Relaxed structures: amorphous SiO2/HfO2 with an oxide layer of 50% Eu and 50% Gd

Each slab has the added oxide between SiO2 below and HfO2 above. Learned potentials melted, quenched and relaxed it. DFT then relaxed only its middle, for up to 12 steps.

A slab (Eu4Gd4Hf24O108Si24), relaxed in r2SCAN:
164
Lattice="10.5 0 0 0 10.5 0 0 0 29" pbc="T T F"
O 6.974 1.133 5.045
O 4.211 0.313 5.225
O 9.504 0.503 5.235
O 8.792 3.213 5.234
O 1.548 0.157 5.269
Si 8.408 1.641 5.633
O 10.424 8.464 5.762
Si 5.689 0.572 5.895
Si 2.854 0.858 5.941
O 9.564 5.928 5.883
Si 0.152 10.073 5.928
O 3.076 2.492 6.016
Si 8.686 4.574 6.18
O 7.142 5.053 6.161
O 6.045 9.573 6.39
Si 9.586 7.378 6.66
O 4.683 4.481 6.778
O 8.088 7.968 6.759
O 5.433 1.809 6.932
Si 4.251 2.934 7.078
Si 5.97 5.375 7.225
O 8.391 1.663 7.268
O 5.741 6.997 7.304
Si 6.633 8.383 7.302
O 2.651 0.529 7.551
O 0.504 2.255 7.606
O 0.215 10.229 7.564
O 9.149 4.119 7.674
Si 9.465 2.589 8.07
Si 1.196 0.878 8.185
O 10.138 7.206 8.193
O 3.826 2.789 8.617
O 6.43 4.784 8.661
O 6.766 9.087 8.744
Si 5.259 3.894 9.462
O 8.913 2.501 9.621
O 2.044 6.578 9.561
Si 0.433 6.982 9.595
O 1.246 0.948 9.748
O 4.268 4.987 10.04
O 7.226 0.586 10.144
Si 6.271 9.815 10.08
O 6.175 2.912 10.368
O 4.718 10.193 10.388
Si 7.647 2.074 10.551
O 10.144 5.956 10.643
Si 3.051 5.89 10.696
O 0.204 8.244 10.659
Gd 3.037 1.215 10.758
O 6.547 8.734 11.264
O 2.153 4.768 11.42
O 3.799 6.897 11.709
Si 10.124 7.158 11.791
O 8.056 2.045 12.108
O 2.418 10.233 12.226
O 8.645 7.432 12.375
Gd 4.151 9.004 12.365
O 2.358 2.367 12.494
Si 7.482 8.538 12.597
Si 2.101 3.941 12.804
O 8.233 9.939 12.85
O 0.708 6.957 12.968
Si 8.336 0.994 13.349
O 0.775 4.132 13.63
O 3.507 4.383 13.634
O 6.325 8.143 13.648
Gd 1.455 0.832 13.958
O 9.806 1.173 13.961
O 4.374 0.091 14.082
Gd 4.921 6.338 14.132
O 6.707 5.056 14.195
O 3.01 7.78 14.236
O 6.984 1.115 14.296
Si 1.389 7.406 14.374
O 0.742 8.881 14.729
Si 5.466 1.026 14.858
O 4.984 2.559 15.05
Si 3.78 3.656 15.141
O 2.406 2.907 15.526
O 8.825 3.893 15.533
Si 7.473 4.657 15.491
O 1.182 6.361 15.592
Eu 0.501 4.158 15.782
O 4.372 4.984 15.86
O 5.309 7.861 16.023
O 8.665 7.953 16.139
Eu 3.511 9.245 16.096
O 1.558 0.164 16.327
O 5.469 0.234 16.305
Hf 10.227 9.29 16.443
Hf 6.987 8.984 16.495
O 8.62 10.478 16.472
O 7.03 5.253 16.901
Eu 5.016 6.187 17.782
O 0.123 5.068 17.947
O 10.45 2.326 18.017
O 3.155 7.689 17.965
O 0.139 7.856 17.99
O 3.121 5.006 18.136
Eu 8.751 6.391 18.053
O 6.876 7.72 18.087
O 3.536 10.251 18.114
O 3.482 2.226 18.21
O 6.923 2.214 18.177
O 6.868 10.188 18.21
O 10.418 10.348 18.234
Hf 1.735 0.968 18.343
Hf 8.643 0.957 18.401
Hf 5.182 0.982 18.515
Hf 1.658 6.26 18.535
O 5.315 4.631 19.44
O 8.556 4.655 19.5
Hf 10.409 3.63 19.594
Hf 3.391 3.662 19.634
Hf 6.929 3.52 19.718
Hf 3.461 8.846 19.688
Hf 6.868 8.836 19.772
Hf 10.421 8.947 19.76
O 1.728 10.028 19.83
O 8.643 10.032 19.882
O 1.642 2.251 20.046
O 1.577 4.792 20.013
O 5.158 10.048 19.974
O 8.737 2.195 20.117
O 5.112 7.516 20.093
O 8.73 7.518 20.085
O 5.18 2.205 20.168
O 1.655 7.499 20.156
O 3.412 3.377 21.786
O 6.923 3.375 21.789
O 10.419 3.377 21.789
O 3.415 8.624 21.781
O 6.923 8.625 21.783
O 10.418 8.625 21.782
O 3.414 0.848 21.981
O 6.919 0.847 21.978
O 10.416 0.849 21.983
O 3.417 6.097 21.981
O 6.916 6.095 21.977
O 10.415 6.096 21.982
Hf 1.665 1.964 22.272
Hf 5.166 1.962 22.265
Hf 8.668 1.966 22.27
Hf 1.665 7.211 22.263
Hf 5.167 7.212 22.266
Hf 8.666 7.213 22.264
Hf 3.415 4.625 23.373
Hf 6.916 4.628 23.372
Hf 10.415 4.626 23.375
Hf 3.415 9.873 23.368
Hf 6.918 9.876 23.368
Hf 10.416 9.873 23.369
O 1.668 3.329 23.748
O 5.163 3.33 23.736
O 8.671 3.331 23.747
O 1.668 8.576 23.738
O 5.167 8.58 23.736
O 8.669 8.579 23.739
O 1.665 0.519 23.798
O 5.167 0.521 23.79
O 8.666 0.523 23.797
O 1.665 5.773 23.796
O 5.168 5.773 23.799
O 8.662 5.774 23.795

A slab (Eu4Gd4Hf24O108Si24), relaxed in r2SCAN:
164
Lattice="10.5 0 0 0 10.5 0 0 0 29" pbc="T T F"
O 3.003 5.303 5.117
O 2.218 7.992 5.151
O 0.328 6.162 5.35
O 0.389 10.054 5.387
O 3.007 0.001 5.68
O 3.948 2.685 5.671
Si 1.937 6.441 5.655
O 8.006 0.011 5.808
O 5.602 4.932 5.897
O 9.13 8.247 5.876
Si 1.809 9.397 5.912
Si 4.059 4.326 5.963
O 8.254 5.712 6.115
Si 9.542 6.713 6.228
Si 9.46 9.825 6.171
Si 3.913 1.186 6.39
O 5.473 0.71 6.545
Si 6.841 5.403 6.894
Si 6.946 0.243 7.051
O 2.064 6.485 7.28
O 3.537 4.511 7.444
O 1.465 8.93 7.475
O 6.519 6.773 7.718
O 9.767 10.467 7.661
O 3.166 1.264 7.835
O 10.076 6.903 7.755
O 7.048 4.171 7.95
O 6.835 9.361 7.922
O 7.665 1.368 8.003
Si 1.074 7.456 8.116
Si 9.141 1.09 8.677
Si 6.793 7.977 8.777
O 10.055 2.446 8.913
O 3.589 9.248 8.873
Si 3.324 4.792 8.969
Si 3.338 0.34 9.173
O 1.837 4.2 9.27
O 3.563 6.376 9.258
Si 6.306 3.839 9.453
O 4.665 4.037 9.548
O 1.163 7.506 9.734
Si 3.942 7.886 9.693
Si 0.369 3.589 9.781
O 5.525 7.924 9.804
O 1.939 0.54 9.93
O 7.948 7.948 9.931
O 6.57 2.316 9.965
O 8.949 0.424 10.101
O 4.486 0.866 10.175
O 9.815 4.647 10.28
O 6.752 4.645 10.853
Si 5.635 1.566 11.078
O 0.909 2.761 11.096
O 3.235 7.968 11.175
Si 1.594 1.279 11.309
Si 1.686 7.242 11.271
Si 8.08 8.024 11.597
Si 9.289 0.386 11.664
O 1.856 5.74 11.752
O 0.438 0.325 11.951
O 6.345 0.429 11.961
O 8.871 9.37 12.05
O 5.235 2.769 12.114
O 8.642 6.668 12.186
Si 5.875 4.283 12.278
Gd 8.998 4.517 12.289
O 2.653 1.676 12.402
O 4.537 5.177 12.433
O 0.997 8.143 12.418
O 6.603 8.397 12.373
O 8.973 1.722 12.489
Eu 2.529 3.966 12.913
Eu 4.651 7.372 13.016
Si 6.326 9.871 13.213
O 6.956 4.463 13.45
O 0.286 3.976 13.742
O 4.83 9.644 13.83
Gd 0.305 1.502 14.015
Si 1.236 8.186 14.04
O 2.811 7.723 14.349
O 7.4 10.067 14.353
O 1.185 9.721 14.62
O 0.279 7.083 14.744
O 2.426 1.917 14.904
O 5.235 6.504 14.91
O 2.42 4.972 15.171
O 9.278 1.554 15.436
Hf 0.278 5.211 15.432
Gd 3.272 10.127 15.521
O 8.938 4.445 15.859
Eu 6.767 5.24 16.039
Hf 3.614 6.582 16.087
Hf 2.804 3.029 16.411
Eu 8.127 10.331 16.352
O 4.604 3.933 16.53
O 0.841 3.564 16.715
O 3.234 8.371 16.924
Hf 9.344 2.753 17.051
O 3.196 1.203 17.355
O 0.089 6.038 17.411
O 5.237 6.319 17.42
O 7.9 7.011 17.47
O 6.307 10.418 17.457
O 7.486 2.398 17.596
O 9.872 0.81 17.722
O 2.794 5.769 17.826
Hf 4.486 4.621 18.488
Hf 0.926 4.653 18.637
O 6.639 4.692 18.614
O 2.642 3.435 18.673
Hf 9.593 7.273 18.742
O 9.747 3.639 18.859
O 0.547 8.727 18.871
Hf 6.56 6.773 19.036
O 8.434 9.053 19.045
Gd 2.947 7.659 19.158
O 5.395 8.39 19.2
Hf 3.23 1.581 19.336
O 5.054 2.845 19.32
Hf 6.48 10.001 19.295
Hf 7.04 2.902 19.436
Hf 10.084 10.407 19.388
O 4.786 0.472 19.934
O 1.422 0.78 19.863
O 8.091 0.977 19.903
O 4.684 6.022 19.917
O 1.153 6.172 19.868
O 8.358 6.279 19.924
O 3.06 2.224 21.539
O 6.557 2.224 21.536
O 10.058 2.226 21.536
O 3.061 7.471 21.523
O 6.564 7.475 21.522
O 10.067 7.472 21.52
O 3.064 4.942 21.722
O 6.562 4.945 21.715
O 10.062 4.944 21.72
O 3.062 10.197 21.727
O 6.561 10.198 21.73
O 10.063 10.198 21.724
Hf 1.312 0.813 22.018
Hf 4.811 0.814 22.023
Hf 8.313 0.814 22.02
Hf 1.314 6.059 22.003
Hf 4.812 6.061 22.001
Hf 8.313 6.062 22.001
Hf 3.063 3.477 23.121
Hf 6.561 3.48 23.116
Hf 10.06 3.478 23.118
Hf 3.062 8.72 23.11
Hf 6.563 8.722 23.112
Hf 10.064 8.721 23.108
O 1.308 2.179 23.493
O 4.813 2.182 23.496
O 8.31 2.184 23.492
O 1.312 4.622 23.536
O 4.813 4.626 23.537
O 8.309 4.628 23.535
O 1.312 7.423 23.478
O 4.816 7.429 23.474
O 8.315 7.429 23.474
O 1.312 9.866 23.54
O 4.809 9.869 23.545
O 8.315 9.87 23.541

A slab (Eu4Gd4Hf24O108Si24), relaxed in r2SCAN:
164
Lattice="10.5 0 0 0 10.5 0 0 0 29" pbc="T T F"
O 5.545 3.432 5.338
O 0.218 3.483 5.333
O 7.656 1.917 5.407
O 2.867 2.865 5.372
O 0.972 0.906 5.47
O 0.403 8.743 5.527
O 8.999 10.304 5.527
O 10.279 6.094 5.644
O 8.203 4.44 5.743
Si 1.363 2.436 5.86
Si 7.058 3.302 5.955
Si 0.024 10.211 6.048
Si 9.795 4.607 6.094
O 2.228 7.192 6.056
Si 4.264 2.882 6.218
Si 7.805 0.562 6.272
Si 0.621 7.326 6.267
O 6.435 10.212 6.268
O 4.045 9.175 6.517
O 4.459 1.349 6.746
Si 5.028 10.358 7.05
Si 3.308 7.849 7.065
O 4.31 6.599 7.355
O 1.403 2.57 7.482
O 6.815 3.069 7.526
O 4.238 3.925 7.475
O 10.083 4.404 7.705
O 0.079 10.281 7.686
O 8.265 0.832 7.817
O 2.075 5.135 7.887
O 0.199 7.421 7.852
Si 3.682 5.298 8.109
Si 1.043 3.939 8.282
O 2.537 8.238 8.454
O 6.752 5.304 8.648
O 5.268 10.115 8.629
Si 9.358 0.05 8.738
Si 6.897 3.715 8.97
Si 1.14 7.769 9.115
O 8.524 9.327 9.38
O 2.565 0.338 9.46
O 4.39 5.689 9.596
O 5.671 3.05 9.732
Si 5.989 6.13 9.824
O 6.455 7.664 9.797
O 10.256 0.805 9.9
O 0.905 3.857 9.88
Si 4.114 10.297 9.908
O 8.143 3.581 10.042
O 1.202 6.491 10.146
O 0.822 8.948 10.16
Si 1.211 0.064 10.336
Si 7.563 8.642 10.53
O 3.897 8.993 10.79
O 4.574 1.033 10.854
Si 0.667 5.128 10.863
Si 4.883 2.581 11.038
O 3.611 3.603 11.126
O 6.735 5.485 11.178
Si 8.107 4.6 11.335
O 9.638 5.217 11.381
O 8.577 7.684 11.406
O 6.854 9.678 11.502
O 1.306 0.266 11.91
O 1.579 4.911 12.189
Eu 2.543 8.034 12.19
O 5.78 2.709 12.375
Si 3.226 4.605 12.364
O 3.812 6.099 12.643
O 8.044 3.913 12.806
Gd 10.008 1.168 12.918
O 0.395 7.555 12.899
Si 9.275 7.815 12.878
O 9.091 9.361 13.393
Si 6.957 2.859 13.479
O 7.778 1.479 13.573
O 3.615 3.755 13.634
Gd 6.828 9.959 13.65
O 0.394 2.886 13.883
O 8.728 6.79 14.024
O 2.595 9.059 14.07
Eu 10.486 5.296 14.24
O 4.89 0.23 14.437
O 6.302 3.34 14.882
O 10.179 0.581 14.996
Gd 4.014 2.166 15.08
Gd 4.664 5.455 15.062
Eu 0.512 8.976 15.062
O 6.179 8.482 15.315
Hf 4.078 9.136 15.456
O 0.944 6.773 15.693
O 3.692 7.221 15.733
O 2.182 1.194 15.847
Hf 0.283 2.257 15.817
O 3.05 4.134 15.944
O 9.849 4.098 15.876
O 6.449 5.763 16.321
Hf 7.427 7.493 16.664
O 2.127 9.104 16.745
Eu 7.901 4.047 16.965
O 8.998 8.819 17.02
O 9.22 2.046 17.22
Hf 2.145 7.033 17.209
O 4.366 9.902 17.301
O 4.071 2.205 17.494
O 8.743 6.056 17.452
Hf 2.538 0.478 17.735
O 3.813 5.752 17.729
O 1.33 2.475 17.946
Hf 2.738 3.934 17.859
O 1.267 5.272 18.101
O 6.268 7.719 18.326
O 0.749 0.153 18.554
O 0.728 7.681 18.569
O 6.253 4.038 18.69
Hf 9.834 9.182 18.828
O 6.249 0.6 19.028
Hf 10.071 2.001 18.966
Hf 10.04 5.929 18.956
Hf 5.214 5.977 19.011
Hf 5.279 2.308 19.112
Hf 5.189 9.434 19.053
O 9.301 3.97 19.342
O 8.951 0.447 19.548
O 3.651 0.47 19.51
O 3.989 7.609 19.514
O 3.804 3.929 19.566
O 8.891 7.533 19.593
O 4.945 2.269 21.133
O 10.196 2.27 21.134
O 4.948 5.771 21.135
O 10.198 5.771 21.136
O 4.947 9.27 21.135
O 10.197 9.27 21.134
O 2.418 2.268 21.329
O 7.669 2.268 21.328
O 2.418 5.766 21.33
O 7.669 5.767 21.33
O 2.419 9.265 21.33
O 7.668 9.267 21.33
Hf 3.532 0.517 21.617
Hf 8.782 0.517 21.617
Hf 3.532 4.016 21.618
Hf 8.784 4.016 21.618
Hf 3.533 7.517 21.619
Hf 8.783 7.518 21.618
Hf 0.947 2.266 22.718
Hf 6.196 2.265 22.718
Hf 0.947 5.765 22.72
Hf 6.197 5.765 22.72
Hf 0.947 9.264 22.72
Hf 6.197 9.265 22.718
O 2.092 0.515 23.14
O 4.9 0.521 23.091
O 7.342 0.515 23.141
O 10.151 0.519 23.091
O 2.093 4.016 23.143
O 4.901 4.019 23.09
O 7.343 4.015 23.142
O 10.15 4.019 23.092
O 2.091 7.513 23.142
O 4.9 7.52 23.093
O 7.341 7.515 23.142
O 10.15 7.521 23.094

A slab (Eu4Gd4Hf24O108Si24), relaxed in r2SCAN:
164
Lattice="10.5 0 0 0 10.5 0 0 0 29" pbc="T T F"
O 1.528 5.65 5.14
O 10.086 7.745 5.239
O 2.357 2.89 5.341
O 7.409 8.107 5.328
O 4.692 8.739 5.281
O 2.846 0.21 5.389
O 0.362 1.265 5.415
O 3.949 4.829 5.765
Si 0.961 7.053 5.822
O 2.122 8.178 5.76
O 8.904 10.155 5.809
Si 1.901 1.433 5.903
Si 2.369 4.428 5.895
O 8.444 2.309 6.041
Si 8.849 8.543 5.961
Si 3.306 9.261 5.987
O 6.804 4.389 6.054
Si 5.981 8.136 6.091
Si 9.491 1.085 6.261
Si 5.364 5.053 6.535
O 5.612 6.641 6.574
Si 8.04 3.655 6.864
O 9.398 4.539 7.116
O 0.579 6.617 7.339
O 1.598 4.3 7.351
O 6.166 9.104 7.399
O 1.927 1.31 7.536
O 8.875 8.168 7.535
O 3.611 9.394 7.587
O 9.86 1.13 7.848
Si 0.256 5.11 7.854
O 5.057 4.369 7.966
O 7.438 3.297 8.341
Si 4.966 9.235 8.478
O 7.203 6.117 8.642
Si 0.757 1.27 8.652
Si 6.454 4.592 8.923
Si 8.085 7.537 8.926
O 5.406 0.032 9.326
O 0.231 5.101 9.439
O 4.765 7.863 9.369
O 7.442 8.876 9.638
O 1.033 0.043 9.663
O 0.812 2.508 9.684
O 2.463 6.533 9.906
O 8.93 6.986 10.229
Si 6.74 10.223 10.242
O 7.659 0.971 10.55
O 6.299 4.293 10.467
Si 1.399 5.47 10.5
Si 3.61 7.553 10.466
O 0.429 8.372 10.616
O 2.988 9.073 10.655
Si 1.433 9.576 10.869
Si 1.606 2.656 11.123
O 2.143 4.191 11.078
O 2.823 1.684 11.412
Gd 7.731 3.007 11.388
Si 9.982 7.356 11.393
O 5.871 9.689 11.577
O 0.459 6.035 11.726
O 4.048 7.016 11.911
O 0.368 2.542 12.211
O 1.496 9.943 12.449
Eu 3.765 0.138 12.571
O 6.993 7.531 12.709
O 8.197 5.047 12.768
O 6.337 2.042 12.875
O 9.693 7.795 12.913
Si 6.447 9.018 12.959
O 7.619 10.089 13.366
O 8.79 1.944 13.509
Si 7.276 6.138 13.508
O 3.541 4.227 13.627
Hf 3.731 6.079 13.653
Si 7.385 1.152 13.8
Si 10.392 2.301 13.767
O 5.174 9.154 13.937
O 5.803 5.664 14.074
Gd 10.208 5.72 14.097
O 1.854 6.676 14.27
Eu 0.251 9.251 14.395
O 0.602 1.052 14.516
O 0.079 3.642 14.606
O 3.874 0.973 14.667
Gd 5.012 3.017 14.68
O 8.044 6.43 14.941
O 6.708 1.232 15.242
O 3.993 6.611 15.643
O 9.009 9.521 15.672
O 10.447 7.17 15.889
Gd 5.452 10.106 16.02
Eu 2.187 1.401 16.099
O 6.327 4.054 16.191
Hf 5.95 6.074 16.231
O 1.993 9.107 16.151
Hf 2.069 7.081 16.269
O 6.465 8.076 16.293
O 3.403 3.207 16.364
Hf 8.543 7.887 16.499
O 3.815 0.197 17.522
O 1.744 5.53 17.55
O 7.644 6.036 17.617
O 0.94 0.514 17.862
O 6.455 1.06 17.93
O 4.807 5.434 17.853
Hf 3.19 4.033 18.114
Eu 6.859 3.478 18.218
O 3.41 7.797 18.287
Hf 2.192 9.445 18.28
O 8.356 8.648 18.422
O 0.824 7.991 18.627
O 8.921 2.035 18.742
O 1.681 2.929 18.765
Hf 7.984 0.127 19.043
O 4.697 2.861 18.951
Hf 4.691 0.919 19.253
Hf 0.297 1.611 19.353
Hf 1.007 6.228 19.351
Hf 4.618 6.659 19.439
Hf 7.793 6.795 19.459
O 6.132 7.814 19.572
O 9.694 5.604 19.775
O 6.41 5.235 19.899
O 2.853 5.366 19.89
O 2.906 10.432 19.89
O 6.259 10.4 20.005
O 9.801 10.43 19.959
O 1.02 1.233 21.53
O 4.521 1.232 21.532
O 8.023 1.234 21.532
O 1.023 6.481 21.53
O 4.522 6.482 21.527
O 8.021 6.484 21.529
O 1.026 3.955 21.726
O 4.524 3.955 21.727
O 8.024 3.957 21.725
O 1.028 9.207 21.728
O 4.524 9.205 21.727
O 8.024 9.207 21.726
Hf 2.775 5.07 22.014
Hf 6.274 5.071 22.013
Hf 9.775 5.07 22.012
Hf 2.777 10.32 22.017
Hf 6.274 10.321 22.017
Hf 9.776 10.32 22.015
Hf 1.024 2.484 23.115
Hf 4.524 2.485 23.116
Hf 8.025 2.485 23.115
Hf 1.025 7.734 23.114
Hf 4.524 7.732 23.114
Hf 8.023 7.734 23.114
O 2.772 1.192 23.487
O 6.274 1.192 23.487
O 9.774 1.188 23.487
O 2.775 3.633 23.544
O 6.275 3.632 23.541
O 9.774 3.63 23.537
O 2.776 6.441 23.484
O 6.272 6.441 23.484
O 9.773 6.438 23.484
O 2.775 8.882 23.546
O 6.274 8.882 23.542
O 9.775 8.878 23.538

A slab (Eu4Gd4Hf24O108Si24), relaxed in r2SCAN:
164
Lattice="10.5 0 0 0 10.5 0 0 0 29" pbc="T T F"
O 2.196 9.582 5.075
O 3.457 1.497 5.214
O 4.907 9.695 5.233
O 2.229 6.995 5.359
O 3.56 4.339 5.457
O 10.252 8.343 5.59
Si 3.481 10.419 5.645
Si 1.383 8.343 5.793
O 7.583 8.795 5.845
Si 3.714 2.834 6.144
Si 2.72 5.62 6.123
Si 6.082 9.27 6.31
O 9.355 0.16 6.43
O 10.402 2.577 6.354
O 1.267 4.969 6.444
Si 9.071 9.065 6.501
O 5.261 2.635 6.664
O 6.335 0.138 7.125
Si 0.986 3.529 7.118
Si 9.438 1.567 7.21
O 2.467 2.821 7.241
O 5.471 8.047 7.173
O 3.37 10.364 7.285
O 7.912 2.169 7.363
O 3.667 6.087 7.37
O 1.453 8.596 7.399
Si 6.341 1.71 7.48
O 9.073 8.654 8.089
Si 4.519 7.212 8.182
Si 2.511 9.425 8.303
O 0.241 3.894 8.492
O 10.253 1.353 8.604
O 9.43 6.233 8.83
O 3.45 8.221 8.893
O 6.035 1.671 9.072
O 5.288 6.475 9.373
Si 8.975 7.698 9.389
O 1.854 10.374 9.4
Si 9.944 4.852 9.518
Si 0.767 0.997 9.804
O 8.711 3.888 10.01
O 7.505 7.524 9.973
O 3.986 2.557 10.329
Si 5.435 1.925 10.519
O 1.466 2.301 10.459
Si 6.036 7.306 10.569
O 9.81 8.339 10.624
O 5.407 8.797 10.682
O 0.277 5.316 10.828
O 10.423 0.407 11.008
O 6.362 3.119 11.194
Si 2.728 2.849 11.3
Si 8.012 3.328 11.34
O 2.619 4.452 11.448
O 5.394 0.689 11.591
O 8.418 1.837 11.812
O 2.24 6.998 11.756
Si 1.499 5.549 11.87
O 5.882 6.558 11.961
Si 4.928 9.61 11.986
Si 9.656 8.652 12.239
O 3.312 9.417 12.177
Si 9.725 0.971 12.335
O 8.09 4.355 12.537
O 3.063 2.202 12.746
Si 2.213 8.332 12.707
O 0.698 8.901 12.734
O 8.923 10.081 12.774
Eu 5.809 4.715 12.988
O 8.83 7.508 12.951
O 5.757 9.281 13.316
O 0.069 1.746 13.4
O 0.963 5.409 13.393
Eu 6.907 0.798 13.911
O 3.832 4.37 14.003
Eu 9.144 5.641 14.042
Si 3.634 2.746 14.204
O 2.524 7.924 14.254
O 5.226 2.313 14.383
O 6.881 5.409 14.739
O 8.201 2.221 15.086
Eu 2.575 5.813 15.099
Gd 6.565 7.787 15.114
O 2.549 2.51 15.365
Gd 10.418 2.289 15.56
O 6.734 9.995 15.621
O 8.702 7.273 15.754
O 4.539 6.699 15.945
O 9.891 4.784 15.999
O 1.033 0.439 16.238
Gd 6.8 3.56 16.229
Gd 2.046 9.058 16.211
O 3.777 10.462 16.391
O 1.389 6.726 16.747
Hf 9.732 6.409 17.159
Hf 2.582 1.435 17.325
Hf 5.725 10.405 17.288
O 6.495 1.706 17.426
O 6.202 8.216 17.515
O 0.836 2.714 17.659
O 3.631 3.063 17.761
O 5.729 4.838 17.902
Hf 4.873 6.69 17.918
O 8.071 3.546 18.024
O 3.322 8.225 18.122
O 0.23 8.364 18.106
O 8.284 6.432 18.591
O 4.354 0.64 18.73
Hf 1.698 6.985 18.781
O 7.138 10.261 18.833
O 1.84 0.215 18.905
O 0.37 5.437 18.851
O 3.302 5.742 18.912
Hf 7.674 1.753 19.102
O 9.531 1.018 19.159
Hf 0.229 3.505 19.309
Hf 3.914 3.898 19.416
Hf 7.178 8.258 19.401
Hf 7.211 4.862 19.458
Hf 0.079 9.845 19.546
O 6.042 6.495 19.688
Hf 3.557 9.668 19.668
O 2.057 3.29 20.106
O 5.78 3.289 20.055
O 9.012 8.654 20.143
O 5.325 8.791 20.12
O 8.823 3.361 20.192
O 1.821 8.477 20.178
O 0.231 9.884 21.743
O 3.727 9.883 21.742
O 7.229 9.883 21.744
O 0.231 4.635 21.761
O 3.73 4.634 21.762
O 7.232 4.636 21.761
O 0.231 7.357 21.944
O 3.732 7.358 21.945
O 7.232 7.357 21.944
O 0.232 2.112 21.952
O 3.735 2.11 21.951
O 7.234 2.112 21.953
Hf 1.984 3.226 22.247
Hf 5.483 3.226 22.248
Hf 8.982 3.228 22.247
Hf 1.982 8.475 22.227
Hf 5.482 8.474 22.227
Hf 8.982 8.473 22.227
Hf 0.233 0.637 23.33
Hf 3.733 0.636 23.33
Hf 7.234 0.637 23.332
Hf 0.232 5.893 23.34
Hf 3.731 5.894 23.341
Hf 7.231 5.894 23.342
O 1.98 4.602 23.716
O 5.482 4.602 23.716
O 8.98 4.602 23.716
O 1.983 9.849 23.695
O 5.481 9.848 23.694
O 8.985 9.847 23.695
O 1.983 1.787 23.767
O 5.485 1.787 23.769
O 8.983 1.786 23.769
O 1.981 7.043 23.761
O 5.481 7.044 23.762
O 8.981 7.043 23.762

A slab (Eu4Gd4Hf24O108Si24), relaxed in r2SCAN:
164
Lattice="10.5 0 0 0 10.5 0 0 0 29" pbc="T T F"
O 2.8 1.732 5.004
O 3.78 4.45 5.097
O 2.109 9.531 5.237
O 5.702 6.305 5.352
O 2.849 6.98 5.429
Si 4.111 5.93 5.748
Si 3.501 2.99 5.786
O 8.087 7.658 5.822
Si 2.239 0.499 5.935
O 0.204 7.961 6.135
Si 1.842 8.138 6.078
O 8.111 5.045 6.225
Si 7.133 6.383 6.224
O 4.866 2.257 6.276
O 9.102 10.183 6.34
O 0.777 1.049 6.361
O 8.94 2.442 6.649
Si 9.228 8.556 6.592
Si 9.775 1.052 6.949
O 2.535 3.349 7.051
O 3.264 0.193 7.216
Si 8.142 3.76 7.25
O 4.159 5.885 7.372
O 6.579 3.515 7.528
O 2.259 8.384 7.647
Si 5.511 2.351 7.751
O 6.653 6.576 7.767
O 4.837 8.443 7.78
Si 3.508 9.333 8.11
Si 5.133 6.892 8.215
O 8.918 8.432 8.182
O 6.283 1.079 8.396
O 9.939 0.973 8.569
Si 2.794 3.078 8.62
O 4.367 2.756 8.819
O 8.663 4.085 8.761
O 1.848 1.843 9.033
O 3.501 9.815 9.628
Si 0.422 1.557 9.704
Si 8.545 8.544 9.738
O 2.524 4.179 9.807
O 5.165 6.933 9.813
Si 6.773 0.728 9.912
O 7.678 9.915 9.971
O 6.444 4.752 10.116
O 10.202 2.835 10.342
Si 8.694 3.427 10.25
O 7.721 7.271 10.299
O 7.542 2.114 10.43
O 9.976 8.662 10.464
Si 6.469 6.27 10.58
O 0.629 0.543 10.918
O 5.468 0.502 10.932
Si 4.102 10.067 11.096
O 1.898 7.786 11.187
Si 2.851 4.387 11.424
O 3.602 5.85 11.517
O 8.523 4.242 11.611
Si 0.396 8.158 11.678
Gd 6.095 3.468 11.827
O 4.347 8.602 11.774
O 2.97 0.329 12.004
Si 3.257 7.354 11.984
O 3.899 3.305 12.074
O 6.238 6.136 12.222
Si 1.332 0.319 12.34
O 1.582 4.426 12.403
O 10.125 7.059 12.497
O 0.661 9.383 12.791
Gd 10.14 4.974 13.126
O 7.659 8.081 13.416
O 1.095 1.371 13.511
Si 6.864 6.745 13.62
O 3.125 7.288 13.59
O 6.67 3.168 13.856
Eu 3.241 1.853 14.317
O 7.793 5.515 14.26
O 9.254 3.375 14.473
Gd 9.502 8.33 14.565
O 3.603 10.288 14.649
O 5.617 6.936 14.686
Si 7.747 3.905 14.769
O 0.139 6.343 14.996
Hf 4.037 8.511 15.003
Eu 3.742 5.447 15.11
O 4.364 3.42 15.319
Eu 10.24 1.608 15.497
O 9.155 10.261 15.578
O 1.872 2.118 16.115
O 2.856 7.588 16.239
O 8.195 7.627 16.302
O 7.457 3.806 16.379
O 5.45 8.78 16.433
O 2.156 5.004 16.54
Hf 0.98 6.643 16.702
O 0.448 8.596 16.724
O 5.274 1.337 16.846
O 5.158 5.428 16.832
Hf 6.453 6.999 16.904
Hf 5.353 3.316 17.115
O 10.107 3.055 17.26
Hf 1.663 3.39 17.589
Gd 8.878 9.34 17.656
Hf 5.473 10.199 17.835
O 10.364 5.47 18.021
O 0.16 0.205 18.133
O 7.373 0.41 18.093
O 3.462 10.227 18.131
O 3.688 3.171 18.23
Hf 1.7 9.358 18.222
Hf 8.616 4.023 18.26
O 7.369 5.772 18.305
O 6.551 8.181 18.656
O 6.69 3.067 18.78
O 1.534 7.498 18.85
O 1.47 2.357 19.323
O 9.242 7.737 19.441
O 9.032 2.481 19.578
Eu 3.466 1.53 19.748
Hf 7.309 1.375 19.796
Hf 0.324 6.229 19.823
Hf 0.034 1.152 19.882
Hf 7.602 6.944 19.877
O 5.478 0.349 19.951
O 1.733 10.274 20.144
O 1.708 4.935 20.197
O 8.906 5.157 20.184
O 8.832 10.457 20.217
O 0.124 3.201 21.749
O 3.624 3.2 21.745
O 7.124 3.199 21.747
O 3.625 8.449 21.746
O 7.124 8.45 21.747
O 0.123 8.451 21.745
O 0.124 0.477 21.943
O 3.625 0.476 21.942
O 7.125 0.477 21.943
O 0.126 5.729 21.939
O 3.625 5.727 21.944
O 7.126 5.726 21.943
Hf 1.874 4.615 22.231
Hf 5.375 4.614 22.231
Hf 8.875 4.614 22.23
Hf 1.873 9.864 22.228
Hf 5.375 9.864 22.23
Hf 8.873 9.865 22.23
Hf 0.125 1.95 23.331
Hf 3.625 1.95 23.329
Hf 7.125 1.952 23.331
Hf 0.125 7.199 23.329
Hf 3.625 7.2 23.33
Hf 7.126 7.199 23.33
O 1.878 3.245 23.703
O 5.371 3.245 23.704
O 8.871 3.246 23.705
O 1.873 8.495 23.701
O 5.374 8.494 23.703
O 8.873 8.495 23.703
O 1.874 0.804 23.753
O 5.374 0.804 23.755
O 8.875 0.806 23.756
O 1.873 6.054 23.755
O 5.375 6.054 23.755
O 8.877 6.054 23.756
